Relaxed structures: Pm-3m TiRe(110) on Fm-3m TiN(100)

2 cells of TiRe(110) on 3 of TiN(100), with [001] along [011]; the film is strained by +2.5% and −3.4% in the plane and +1.0% along its normal. The learned potential PET-MAD placed the film on the substrate, for up to three pairs of terminations. DFT then relaxed up to 6 Å on each side of the interface, with the rest of the substrate held and the rest of the film rigid, and the same atoms of each slab alone.

The interface (18 N, 12 Re and 30 Ti atoms), relaxed in r2SCAN+rVV10:
60
Lattice="2.9929 0 0 0 8.9787 0 0 0 38.4" pbc="T T F"
N 0.001 0 7.337
N 0.001 2.993 7.337
N 0.001 5.985 7.337
Ti 1.496 1.494 7.519
Ti 1.496 4.487 7.519
Ti 1.496 7.48 7.519
N 1.496 1.495 9.5
Ti 2.991 2.991 9.52
N 1.496 4.488 9.5
Ti 2.991 5.984 9.52
N 1.496 7.481 9.5
Ti 2.991 8.977 9.52
Ti 1.494 1.496 11.6
N 2.992 2.992 11.63
Ti 1.494 4.489 11.6
N 2.992 5.984 11.63
Ti 1.494 7.482 11.6
N 2.992 8.977 11.63
N 1.495 1.496 13.696
Ti 2.992 2.998 13.723
N 1.495 4.493 13.722
Ti 2.992 5.985 13.741
N 1.495 7.479 13.722
Ti 2.991 8.974 13.724
Ti 1.495 1.497 15.784
N 2.992 3.001 15.788
Ti 1.495 4.519 15.833
Ti 1.495 7.454 15.833
N 2.992 8.972 15.788
N 2.992 5.986 15.852
Ti 2.992 0.058 17.792
Ti 2.992 2.937 17.792
N 1.496 1.498 17.878
Ti 2.992 5.987 17.932
N 1.496 4.485 18.249
N 1.496 7.489 18.247
Re 1.496 1.498 19.932
Re 1.496 5.988 20.128
Ti 0 3.812 20.219
Ti 0 8.164 20.22
Ti 0 1.499 22.307
Re 1.497 3.739 22.297
Re 1.497 8.237 22.297
Ti 0.001 5.988 22.359
Re 1.497 1.499 24.503
Ti 0.001 3.735 24.509
Re 1.497 5.988 24.528
Ti 0.001 8.241 24.509
Ti 0.001 1.499 26.704
Re 1.498 3.743 26.699
Ti 0.001 5.988 26.704
Re 1.498 8.233 26.699
Re 1.499 1.498 28.926
Ti 0.004 3.742 28.862
Re 1.499 5.988 28.926
Ti 0.004 8.232 28.862
Re 1.499 3.739 31.011
Re 1.499 8.229 31.011
Ti 0.005 1.498 31.066
Ti 0.005 5.987 31.066

The strained slab of Pm-3m TiRe(110) alone (12 Re and 12 Ti atoms), relaxed in r2SCAN+rVV10:
24
Lattice="2.9929 0 0 0 8.9787 0 0 0 24" pbc="T T F"
Re 1.504 1.503 6.556
Ti 0.008 3.749 6.583
Re 1.504 5.992 6.556
Ti 0.008 8.237 6.583
Ti 0.008 1.503 8.729
Re 1.504 3.748 8.711
Ti 0.008 5.992 8.729
Re 1.504 8.237 8.711
Re 1.504 1.503 10.918
Ti 0.007 3.748 10.915
Re 1.504 5.992 10.918
Ti 0.007 8.237 10.915
Ti 0.008 1.503 13.103
Re 1.504 3.748 13.098
Ti 0.008 5.992 13.103
Re 1.504 8.237 13.098
Re 1.505 1.503 15.324
Ti 0.01 3.747 15.261
Re 1.505 5.992 15.324
Ti 0.01 8.236 15.261
Re 1.506 3.744 17.41
Re 1.506 8.233 17.41
Ti 0.011 1.502 17.464
Ti 0.011 5.991 17.464
